Relaxed surfaces of Ti2Te (P4/nmm)

Miller indices refer to the conventional cell with roughly a = 3.5 Å, c = 9.9 Å. A slab's termination, or an adsorbate's site, needn't be the most stable one. Unless it was free, the lattice is the bulk crystal's, which may come from another functional.

A (001) slab (4 Te and 8 Ti atoms, net moment 0.1 μB), relaxed in r2SCAN+D4:
12
Lattice="3.565 0 0 0 3.565 0 0 0 31.8704" pbc="T T F"
Te 2.674 2.674 7.344
Ti 0.891 0.891 8.64
Ti 2.674 2.674 10.245
Ti 0.891 0.891 11.398
Ti 2.674 2.674 13.011
Te 0.891 0.891 14.297
Te 2.674 2.674 17.573
Ti 0.891 0.891 18.859
Ti 2.674 2.674 20.472
Ti 0.891 0.891 21.625
Ti 2.674 2.674 23.23
Te 0.891 0.891 24.526
